Relaxed structures from a DFT study of an O vacancy near the interface of amorphous Al2O3 on amorphous In3GaZn2O8

They can include metastable forms and reference structures, such as a clean host or a free molecule. Learned potentials proposed many of the starting structures, and made any amorphous part.

A periodic cell (Al52Ga10In30O157Zn20, charge +1, net moment 1 μB), relaxed in HSE06:
269
Lattice="11 0 0 0 11 0 0 0 26.1985" pbc="T T T"
O 7.505 9.45 0.239
O 0.295 10.048 0.195
In 8.234 3.488 0.383
In 2.556 3.74 0.64
O 5.524 7.155 0.603
Zn 3.555 0.352 0.743
Zn 6.877 0.197 0.814
O 9.222 5.143 1.004
Ga 5.721 5.271 1.034
In 3.454 7.445 1.06
O 1.296 7.696 1.134
In 9.345 9.075 1.071
O 5.97 3.164 1.156
O 3.85 5.2 1.406
In 0.07 6 1.375
Zn 0.029 2.43 1.601
O 9.159 2.246 1.741
O 3.233 9.672 1.697
O 3.279 2.026 1.927
Zn 1.302 9.696 1.931
O 1.032 3.978 2.26
O 9.387 7.482 2.406
O 5.81 0.105 2.457
O 0.842 0.795 2.559
O 8.801 10.491 2.576
O 6.509 5.63 2.747
Zn 8.451 5.69 2.697
In 5.321 2.118 2.803
O 3.921 7.26 3.111
Ga 10.29 0.107 3.441
Zn 4.108 5.172 3.401
Ga 2.325 1.516 3.48
In 4.279 9.484 3.484
Zn 8.821 2.687 3.566
O 0.502 6.487 3.584
O 0.183 9.438 3.601
O 7.113 1.909 4.014
O 9.41 4.472 4.018
Zn 2.257 7.101 4.136
Ga 10.148 7.734 4.102
O 4.696 3.512 4.228
O 6.107 8.905 4.18
In 7.232 10.663 4.19
O 3.513 0.339 4.301
In 0.627 4.428 4.296
In 6.418 6.886 4.537
O 10.004 1.444 4.624
O 2.643 5.303 4.824
O 1.753 2.577 4.881
O 8.512 7.126 5.029
O 2.855 8.712 5.073
Zn 1.107 9.519 5.338
In 6.282 2.85 5.67
O 6.838 4.97 5.662
O 8.76 10.131 5.658
O 10.812 8.111 5.889
In 8.938 4.982 6.041
Zn 4.284 0.407 6.095
O 6.268 0.361 6.062
In 3.159 3.862 6.141
O 0.075 4.825 6.28
O 5.255 7.027 6.326
In 9.152 1.019 6.495
Zn 1.188 1.615 6.542
O 4.476 2.302 6.613
O 8.12 2.92 6.763
O 1.33 10.659 6.836
In 3.749 8.22 6.876
In 8.831 8.37 6.866
Zn 0.359 6.572 6.997
Zn 5.908 5.492 7.287
O 10.64 1.827 7.615
O 9.373 6.416 7.645
O 2.106 2.926 7.747
O 4.283 10.057 7.723
O 1.819 7.791 7.843
O 4.259 4.699 8.024
In 6.437 10.648 8.058
Ga 1.002 9.547 8.22
O 7.308 8.69 8.272
O 8.331 0.536 8.399
In 4.02 2.604 8.681
In 7.802 2.732 8.866
O 6.903 4.819 8.905
O 10.283 9.204 8.871
O 5.939 1.702 8.965
In 0.373 3.068 9.078
Zn 8.701 5.594 9.258
O 9.464 3.832 9.717
Zn 2.189 7.51 9.774
O 3.216 1.142 9.911
O 1.847 9.692 9.876
In 3.903 10.209 9.927
In 5.072 5.262 9.989
In 9.359 0.091 10.119
O 5.947 10.115 10.163
O 3.913 7.044 10.3
In 6.954 8.287 10.338
O 1.715 3.981 10.408
Ga 10.273 8.13 10.418
O 10.86 1.423 10.466
O 8.744 7.106 10.547
Zn 1.545 0.607 10.729
O 4.598 3.367 10.697
O 0.657 6.996 10.794
O 7.979 1.64 10.879
Zn 5.957 1.734 10.95
O 6.236 6.451 11.295
Ga 2.951 3.093 11.551
O 9.851 9.548 11.578
In 9.286 2.823 11.911
In 1.152 5.352 11.97
O 3.758 9.601 12.058
In 4.626 7.546 12.228
O 2.153 1.619 12.324
Zn 8.044 6.249 12.266
O 10.835 3.893 12.589
O 3.016 4.617 12.646
O 6.386 8.708 12.557
O 5.359 1.293 12.699
O 8.085 4.424 12.735
Zn 5.502 10.416 12.84
O 10.079 1.369 13.396
Ga 9.926 8.986 13.357
O 8.712 7.574 13.556
In 2.469 9.356 13.647
Ga 0.912 1.481 13.652
O 0.615 8.351 13.789
O 3.533 7.455 13.925
O 0.723 5.671 14.07
Ga 5.878 2.063 14.25
O 5.691 3.908 14.248
Zn 3.961 4.748 14.241
Al 10.915 4.157 14.327
Al 7.541 4.153 14.383
O 7.69 2.366 14.549
O 1.428 10.941 14.507
In 7.14 8.522 14.588
O 6.289 10.412 14.699
O 1.002 2.885 14.821
O 9.396 9.914 14.873
Al 0.684 7.083 15.03
In 9.168 1.063 15.279
O 9.444 4.396 15.288
O 7.302 5.66 15.412
O 3.063 9.314 15.682
Al 3.673 7.6 15.847
O 5.235 1.562 15.947
O 4.073 5.751 15.918
O 5.637 7.658 15.919
O 10.183 7.242 15.964
Al 8.94 5.975 16.093
O 1.956 6.847 16.169
Al 1.853 10.497 16.236
Al 6.128 0.051 16.315
O 3.002 3.517 16.356
Al 5.781 5.833 16.432
Al 9.743 8.96 16.373
Al 1.269 2.635 16.607
O 8.059 8.44 16.636
O 10.41 2.038 16.733
Al 2.385 5.168 16.709
O 7.814 0.369 16.805
O 2.087 1.101 16.861
O 0.304 9.71 16.902
Al 4.524 2.859 16.98
O 0.635 4.341 17.027
O 5.73 4.163 17.249
Al 9.769 3.599 17.338
O 5.478 9.824 17.395
Al 6.515 8.264 17.5
O 8.87 5.179 17.666
O 8.037 2.877 17.809
O 3.851 7.73 17.855
O 6.59 6.413 17.98
Al 7.243 4.42 18.16
O 2.593 10.226 18.191
Al 7.897 1.226 18.349
Al 4.081 9.379 18.358
O 4.194 2.009 18.464
O 2.524 5.311 18.455
Al 0.834 9.62 18.645
Al 2.535 1.103 18.702
O 1.423 2.574 18.721
Al 2.69 6.964 18.953
Al 1.07 4.382 19.071
O 1.308 8.005 19.146
O 6.449 0.615 19.167
O 10.207 3.502 19.154
O 10.129 9.105 19.22
O 9.316 0.881 19.348
O 6.786 8.551 19.252
O 0.02 5.773 19.445
O 0.791 0.215 19.51
Al 10.871 1.852 19.48
Al 7.178 6.822 19.708
O 7.451 4.747 19.896
Al 9.405 5.057 19.906
Al 10.633 7.453 19.895
Al 5.047 1.551 19.977
O 8.892 6.829 20.019
O 4.498 9.37 20.14
Al 9.446 10.35 20.238
Al 6.345 10.007 20.294
O 3.316 0.882 20.399
O 3.403 6.79 20.548
O 1.81 4.308 20.878
O 5.898 6.411 20.887
O 5.865 2.85 20.973
O 7.944 10.22 21.058
O 0.431 1.905 21.219
Al 6.094 4.653 21.331
Al 4.791 7.782 21.301
Al 0.929 0.195 21.425
O 5.534 0.382 21.384
O 2.043 9.826 21.533
Al 3.756 10.488 21.479
O 9.787 4.652 21.6
Al 2.901 5.5 21.631
O 0.106 7.453 21.608
O 10.391 10.401 21.698
O 6.125 8.817 21.961
Al 1.33 3.099 22.065
O 4.316 4.585 22.218
Al 6.464 1.699 22.299
Al 1.653 8.158 22.377
Al 0.054 5.765 22.491
O 3.578 8.274 22.577
Al 7.517 9.591 22.647
O 8.124 2.294 22.68
O 7.136 4.85 22.837
O 1.829 6.303 22.776
O 2.712 2.419 23.001
Al 8.781 4.1 22.956
O 0.576 4.038 23.304
O 3.933 10.92 23.285
O 0.963 0.418 23.403
Al 10.411 10.002 23.398
Al 4.097 3.394 23.513
O 8.935 8.905 23.454
O 6.988 0.089 23.56
O 5.538 2.376 23.69
O 9.77 5.892 23.742
O 0.692 8.805 23.849
Al 2.592 0.857 23.857
O 4.958 6.44 24.094
Al 8.487 1.492 24.243
Al 6.499 5.751 24.239
Al 4.085 7.902 24.203
Al 5.365 10.802 24.332
Al 9.195 7.381 24.395
O 9.783 0.314 24.537
O 9.292 3.358 24.587
O 7.502 7.109 24.826
O 5.322 9.098 24.804
Al 0.028 3.818 24.94
Al 0.47 0.586 25.338
O 3.968 3.369 25.299
O 2.753 8.029 25.333
O 2.286 0.609 25.531
O 7.42 1.771 25.648
Al 5.646 2.566 25.594
O 6.548 4.6 25.589
Al 0.954 8.397 25.609
O 5.148 0.745 25.828
O 0.382 2.301 25.846
O 10.201 7.755 25.792
Al 6.484 8.197 25.797
O 0.985 4.903 25.954

A periodic cell (Al104Ga20In60O315Zn40, charge +2), relaxed in HSE06:
539
Lattice="11 11 0 -11 11 0 0 0 26.1985" pbc="T T T"
O -3.476 9.469 0.232
O 0.309 10.055 0.188
O 0.32 21.069 0.22
O 7.525 9.459 0.265
In -2.755 3.492 0.4
In -2.739 14.519 0.368
In 2.571 3.749 0.649
O -5.461 7.181 0.628
O 5.539 7.17 0.606
Zn 3.577 11.358 0.745
In 2.582 14.759 0.651
Zn -4.092 11.222 0.806
Zn 6.881 11.206 0.805
Zn -7.422 11.348 0.759
O -1.774 5.143 1.032
Ga -5.259 5.299 1.048
O -1.748 16.168 1.015
Ga -5.259 16.286 1.038
In 3.468 7.448 1.056
O 1.313 7.708 1.131
In -1.633 9.093 1.056
O -5.02 14.201 1.14
In 3.468 18.471 1.094
O 1.311 18.714 1.146
In -1.632 20.085 1.099
O 5.997 14.168 1.165
O 3.865 5.215 1.408
In 0.07 6.021 1.367
O 3.874 16.217 1.425
In 0.105 17.013 1.41
Zn 0.04 2.422 1.613
Zn 0.061 13.434 1.597
O -1.831 2.237 1.746
O -7.736 9.681 1.743
O 3.253 9.679 1.699
O -1.809 13.272 1.714
Zn 1.32 9.715 1.921
O -7.704 13.038 1.926
O 3.306 13.03 1.931
Zn -9.672 9.7 1.956
O 1.052 3.966 2.271
O 1.056 14.986 2.271
O -1.582 7.488 2.381
O -5.15 11.136 2.447
O -1.551 18.49 2.436
O 5.833 11.1 2.462
O -2.169 10.513 2.552
O 8.848 10.472 2.632
O -10.136 11.807 2.582
O 0.863 11.793 2.558
Zn -2.537 5.695 2.729
Zn -2.526 16.719 2.701
O -4.482 5.649 2.77
In -5.652 13.143 2.78
In 5.353 13.111 2.802
O -4.467 16.66 2.753
O -7.069 7.274 3.148
O 3.926 7.268 3.111
Zn 4.127 5.184 3.408
Zn 4.136 16.172 3.417
In 4.301 9.481 3.481
Ga -0.696 11.114 3.452
Ga 10.341 11.091 3.49
Ga -8.653 12.543 3.486
Ga 2.347 12.516 3.473
Zn -2.128 13.732 3.537
Zn -2.156 2.662 3.577
O 0.518 6.481 3.574
O 0.201 9.441 3.591
In -6.732 9.458 3.565
O 0.575 17.512 3.623
O 0.257 20.444 3.654
O -3.843 12.982 3.949
O -1.576 4.453 4.032
O 7.134 12.884 4.039
O -1.553 15.51 4.026
Zn 2.267 7.101 4.13
Ga -0.829 7.737 4.077
In -3.743 10.711 4.146
Ga -0.794 18.739 4.139
O -4.868 8.946 4.223
O 6.129 8.897 4.17
In 7.262 10.648 4.213
O -6.279 14.526 4.204
O 4.731 14.5 4.221
In 0.644 4.425 4.298
O 3.515 11.326 4.311
O -7.47 11.354 4.293
In 0.659 15.447 4.307
Zn 2.327 18.106 4.282
O -0.98 1.437 4.649
In -4.577 6.909 4.563
In 6.46 6.898 4.564
O -0.969 12.478 4.607
O 2.663 5.313 4.845
O 2.681 16.268 4.829
O 1.776 2.586 4.907
O 1.773 13.573 4.869
O -2.464 7.128 4.989
O 2.866 8.709 5.076
O -2.453 18.15 5.057
O -8.053 8.703 5.223
Zn 1.123 9.527 5.318
Zn 1.191 20.497 5.407
O -2.179 10.167 5.586
In -4.681 13.884 5.628
O -4.133 4.972 5.688
O 8.769 10.135 5.708
In 6.296 13.879 5.658
O -4.138 16.011 5.667
O -0.164 8.106 5.87
O -0.155 19.113 5.918
Zn -6.659 11.498 6.041
O -4.62 11.527 6.005
In -2.044 4.958 6.054
O 6.258 11.293 6.076
Zn 4.305 11.414 6.093
In -2.02 16.011 6.053
In 3.143 3.888 6.189
In 3.155 14.839 6.163
O 0.101 4.836 6.277
O -5.809 6.93 6.262
O 0.121 15.855 6.29
O 5.264 7.049 6.351
In 9.178 12.017 6.527
In -1.863 12.051 6.469
Zn 1.17 12.595 6.497
Zn 1.189 1.622 6.575
O 4.514 13.307 6.622
O -6.488 13.378 6.608
In -2.133 8.393 6.8
O 1.307 10.643 6.836
O 8.098 13.895 6.776
O -2.86 13.971 6.756
In 3.738 8.215 6.879
O -9.79 10.681 6.887
In -2.106 19.387 6.924
Zn 0.353 6.573 6.997
In -7.087 8.255 7.09
Zn 0.42 17.584 7.052
Zn -5.13 5.465 7.308
Zn -5.085 16.492 7.291
O -0.392 2.015 7.548
O -0.369 12.896 7.544
O -1.648 6.406 7.634
O -6.643 10.269 7.585
O 2.128 13.845 7.719
O -1.6 17.419 7.663
O 2.131 2.898 7.801
O 1.824 7.766 7.835
O 4.268 10.031 7.757
O 1.825 18.784 7.875
O 4.252 4.73 8.036
O -3.803 8.736 7.958
In -4.546 10.764 8
In 6.458 10.631 8.072
O 4.201 15.68 8.065
Ga 0.955 9.505 8.19
O 7.326 8.69 8.306
Ga 1.02 20.506 8.258
O -2.634 11.549 8.396
O 8.366 11.531 8.44
In -6.957 13.577 8.687
In 4.006 13.551 8.696
O -0.766 9.124 8.771
O -4.168 4.786 8.918
O -5.013 12.767 8.945
In 7.778 13.728 8.873
In -3.175 13.776 8.86
O -4.096 15.856 8.914
O -0.726 20.188 8.86
O 5.938 12.64 8.954
In 0.353 3.077 9.121
In 0.396 14.006 9.081
Zn -2.368 5.573 9.244
O -6.604 8.005 9.201
Zn -2.279 16.606 9.271
O -1.513 14.836 9.688
O -1.583 3.832 9.757
Zn 2.098 7.492 9.801
In -4.426 8.124 9.84
O 1.82 9.646 9.838
In -6.985 10.069 9.849
Zn 2.377 18.484 9.8
O -9.117 9.701 9.878
In 3.879 10.19 9.937
O -7.567 12.043 9.938
In 5.051 5.286 9.982
O 3.169 12.116 9.963
In 4.854 16.187 10.041
In 9.439 11.115 10.142
O 5.924 10.103 10.17
O -4.868 10.151 10.155
In -1.802 11.111 10.217
O 3.846 7.066 10.298
Ga -0.897 8.117 10.345
O 0.012 1.353 10.363
O 1.671 4.063 10.414
O -2.479 7.186 10.405
In 6.969 8.307 10.37
O -0.2 12.361 10.406
O 1.816 14.749 10.39
Ga -0.686 19.089 10.395
O -2.269 18.121 10.546
O 0.503 6.986 10.733
Zn 1.433 11.467 10.693
Zn -9.285 11.586 10.678
O 4.619 14.244 10.707
O -6.444 14.399 10.688
O 0.667 17.945 10.678
O 7.999 12.635 10.899
Zn -5.1 12.669 10.925
O -3.051 12.704 10.89
Zn 5.98 12.692 10.946
O -4.959 6.508 11.114
O 3.275 17.274 11.057
O 6.196 6.486 11.273
O -1.175 9.551 11.535
O -1.174 20.53 11.538
Ga 2.924 3.205 11.562
Ga 2.975 13.776 11.56
In -1.687 13.897 11.86
In 1.465 16.314 11.867
In -1.874 2.928 12.002
In 1.062 5.399 11.971
O -7.233 9.52 12.013
O 3.739 9.602 12.047
Zn -3.159 6.449 12.18
In 4.593 7.551 12.225
Zn -2.936 17.252 12.247
In -6.483 7.457 12.3
O 2.087 12.318 12.319
O -8.833 12.697 12.282
O -0.132 15.019 12.441
O -0.245 3.928 12.596
O 2.981 4.723 12.644
O 6.367 8.719 12.55
O -2.996 15.418 12.631
O -3.029 4.597 12.703
O -4.749 8.519 12.738
O -5.614 12.204 12.688
O 5.335 12.297 12.701
Zn -5.455 10.318 12.818
Zn 5.478 10.418 12.847
O 2.922 15.089 12.852
O -0.928 1.384 13.335
Ga -1.089 9.002 13.335
O -0.962 12.4 13.343
Ga -1.07 19.992 13.322
O -2.291 7.606 13.526
O -2.3 18.593 13.524
Ga 0.902 1.518 13.586
In -8.516 9.392 13.638
Ga 0.862 12.439 13.648
O 0.617 8.374 13.739
In 2.458 9.429 13.661
O 0.617 19.387 13.758
O 3.521 7.528 13.928
O 0.905 16.675 14.023
O 3.421 18.488 14.002
O 0.704 5.7 14.06
Ga -5.115 13.028 14.218
Ga 5.905 13.087 14.23
O -5.335 14.876 14.192
Al -0.024 15.219 14.171
Al -0.107 4.192 14.334
Zn 3.939 4.706 14.255
O 5.686 14.92 14.31
Al -3.466 15.164 14.308
Al -3.493 4.242 14.365
O 7.736 13.423 14.403
Zn 3.825 15.474 14.409
O -9.561 10.991 14.467
O -3.319 13.39 14.546
In -3.882 8.497 14.629
In 7.148 8.543 14.574
O 1.355 10.935 14.576
O -4.646 10.442 14.701
O 6.295 10.436 14.685
O 0.993 2.912 14.778
O 9.402 9.938 14.83
O 0.95 13.884 14.765
O -1.581 9.943 14.864
Al 0.685 7.122 15.004
O -1.542 15.481 15.042
Al 0.736 18.088 14.968
In 9.171 12.089 15.23
O -1.591 4.447 15.265
In -1.852 12.088 15.252
O -3.713 16.673 15.344
O -3.722 5.724 15.422
O -7.943 9.364 15.699
O 3.069 9.358 15.695
Al 3.675 7.634 15.834
O 4.082 5.784 15.897
O -0.813 7.28 15.94
Al -7.37 7.625 15.865
O 5.649 7.689 15.909
O -5.756 12.569 15.936
O 5.256 12.589 15.932
O 4.033 16.77 15.931
O -0.81 18.252 15.869
O -5.396 7.678 15.964
Al -2.026 16.948 15.957
Al -2.074 6.028 16.09
O 1.957 6.875 16.146
Al -9.162 10.538 16.21
O 1.911 17.888 16.228
O 3.016 3.546 16.312
Al 1.844 10.518 16.28
Al -4.852 11.065 16.313
Al 6.135 11.072 16.302
O 3.007 14.536 16.298
Al -1.236 19.963 16.315
Al -5.259 5.861 16.438
Al 5.796 5.859 16.4
Al -1.257 8.992 16.364
Al 1.23 13.649 16.538
Al 1.261 2.662 16.565
O -2.936 8.435 16.647
O 8.071 8.505 16.613
O -0.602 2.08 16.687
Al 2.39 5.197 16.689
O -0.607 13.067 16.708
Al 2.36 16.2 16.716
O -3.165 11.383 16.817
O 7.816 11.434 16.767
O -8.924 12.135 16.848
O 0.295 9.728 16.937
O 2.067 12.143 16.876
O 0.299 20.739 16.888
O 0.64 4.364 16.992
Al -6.459 13.88 16.951
Al 4.531 13.878 16.973
O 0.64 15.332 17.039
O -5.25 15.187 17.214
Al -1.24 3.63 17.329
O 5.718 15.19 17.255
O 5.489 9.849 17.388
O -5.512 9.85 17.406
Al -1.216 14.588 17.407
Al -4.493 8.277 17.517
Al 6.54 8.29 17.483
O -2.117 16.162 17.537
O -2.125 5.216 17.658
O 3.849 7.756 17.844
O -2.953 13.886 17.841
O 8.033 13.92 17.797
O -7.157 7.761 17.873
O -4.415 6.422 17.998
O -4.378 17.433 17.951
Al -3.731 15.451 18.121
Al -3.762 4.469 18.156
O -8.408 10.268 18.202
O 2.591 10.258 18.192
Al 4.085 9.405 18.344
Al 7.905 12.264 18.327
O 2.523 5.333 18.437
Al -6.923 9.413 18.355
Al -3.09 12.235 18.361
O -6.796 13.044 18.447
O 4.194 13.037 18.457
O 2.531 16.32 18.463
Al 0.835 20.644 18.636
O 1.424 2.6 18.717
Al 0.831 9.639 18.673
Al -8.457 12.136 18.689
Al 2.534 12.14 18.713
O 1.42 13.592 18.781
Al 2.698 6.984 18.946
Al 2.689 17.981 18.957
O -0.79 3.525 19.14
Al 1.078 4.402 19.066
Al 1.09 15.393 19.097
O 1.311 19.028 19.148
O 1.318 8.024 19.159
O 6.799 8.567 19.238
O -4.543 11.631 19.173
O 6.46 11.643 19.15
O -0.798 14.517 19.195
O -0.858 20.126 19.231
O -4.208 8.567 19.265
O -0.863 9.12 19.253
O 9.32 11.912 19.332
O 0.026 5.791 19.442
O -1.672 11.9 19.368
Al -0.122 1.878 19.483
O -10.216 11.237 19.517
O 0.796 11.229 19.546
Al -0.118 12.869 19.532
O 0.027 16.782 19.454
Al -3.816 6.839 19.721
Al -3.803 17.837 19.686
O -3.541 4.769 19.9
Al -1.589 5.074 19.908
Al -0.36 7.467 19.906
O -3.517 15.781 19.866
Al -0.35 18.474 19.898
O -2.101 6.844 20.033
Al -5.942 12.582 19.963
Al 5.06 12.575 19.97
Al -1.58 16.076 19.956
O -2.091 17.846 20.017
O -6.495 9.401 20.145
O 4.509 9.391 20.129
Al 9.463 10.383 20.232
Al -4.65 10.03 20.299
Al 6.359 10.027 20.279
Al -1.544 10.369 20.259
O -7.67 11.919 20.388
O 3.334 11.905 20.397
O 3.419 6.804 20.538
O 3.406 17.812 20.555
O 1.821 4.329 20.875
O -5.096 6.433 20.903
O 5.915 6.429 20.868
O 1.822 15.334 20.901
O 7.956 10.242 21.044
O -5.114 13.882 20.959
O 5.875 13.871 20.977
O -3.051 10.241 21.068
O 0.44 1.931 21.222
Al -6.207 7.809 21.303
Al 4.806 7.801 21.287
O 0.436 12.92 21.265
Al -4.891 15.679 21.323
Al 6.105 15.672 21.339
Al -10.064 11.219 21.427
O -5.457 11.417 21.388
O 5.551 11.4 21.374
O 2.061 9.845 21.545
O -8.941 9.857 21.542
Al -7.232 10.529 21.474
Al 3.774 10.511 21.473
Al 0.937 11.207 21.456
O -1.197 4.663 21.6
Al 2.916 5.519 21.626
O 0.118 7.464 21.616
O -1.195 15.669 21.635
O 0.126 18.469 21.613
O -0.604 10.417 21.722
O 10.395 10.433 21.706
Al 2.915 16.527 21.651
O -4.873 8.844 21.97
O 6.14 8.834 21.95
Al 1.344 3.12 22.068
Al 1.349 14.121 22.088
O 4.332 4.606 22.212
O 4.328 15.605 22.233
Al -4.529 12.734 22.291
Al 6.481 12.716 22.301
Al 1.671 8.17 22.379
Al 1.669 19.183 22.387
Al 0.068 5.776 22.492
Al 0.077 16.79 22.519
O -7.414 8.286 22.59
O 3.596 8.281 22.572
Al 7.533 9.61 22.634
Al -3.476 9.604 22.654
O -2.867 13.309 22.689
O 8.14 13.316 22.685
O -3.853 4.868 22.848
O 1.846 6.315 22.777
O -3.846 15.872 22.83
O 1.847 17.331 22.8
Al -2.201 4.128 22.966
O -8.273 13.441 23.004
O 2.73 13.43 23.014
Al -2.21 15.105 22.974
O 0.591 4.055 23.311
O -7.052 10.943 23.285
O 3.953 10.934 23.283
O 0.608 15.068 23.326
Al -0.584 10.001 23.415
O -10.024 11.444 23.411
O 0.981 11.425 23.422
Al -0.577 21.027 23.404
O -2.06 8.909 23.461
Al -6.891 14.421 23.515
Al 4.113 14.409 23.523
O -2.052 19.929 23.452
O -3.991 11.104 23.576
O 7.002 11.105 23.552
O -1.23 5.896 23.738
O -5.448 13.405 23.687
O 5.554 13.391 23.695
O -1.203 16.926 23.766
O 0.706 8.812 23.851
Al -8.392 11.877 23.864
Al 2.614 11.866 23.866
O 0.706 19.831 23.86
O -6.036 6.453 24.124
O 4.976 6.453 24.093
Al -6.909 7.917 24.217
Al 4.106 7.916 24.199
Al -2.525 12.471 24.24
Al 8.513 12.518 24.247
Al -4.478 16.775 24.236
Al -4.495 5.763 24.252
Al -5.624 10.816 24.336
Al 5.386 10.816 24.328
Al -1.799 7.384 24.399
Al -1.788 18.414 24.405
O -1.208 11.319 24.545
O -1.69 3.37 24.598
O 9.801 11.331 24.551
O -1.686 14.382 24.595
O -3.489 7.119 24.841
O -5.666 9.113 24.81
O 5.342 9.113 24.806
O -3.481 18.136 24.827
Al 0.047 3.823 24.948
Al 0.05 14.841 24.955
O 2.773 8.04 25.329
Al 0.488 11.599 25.335
O -7.019 14.392 25.3
O 3.988 14.38 25.311
Al 0.493 0.596 25.351
O 2.77 19.058 25.356
O -8.69 11.616 25.539
O 2.306 11.613 25.539
O -4.44 4.616 25.606
Al 0.974 8.404 25.606
O 7.435 12.784 25.647
Al -5.342 13.585 25.591
Al 5.666 13.581 25.599
O -4.419 15.63 25.586
Al 0.968 19.421 25.624
O -3.569 12.792 25.651
O -0.78 7.755 25.787
Al -4.506 8.214 25.807
Al 6.502 8.215 25.806
O -5.841 11.765 25.828
O 5.168 11.755 25.829
O 0.411 13.314 25.842
O -0.789 18.794 25.804
O 0.407 2.311 25.857
O 0.994 4.915 25.965
O 1.009 15.92 25.975
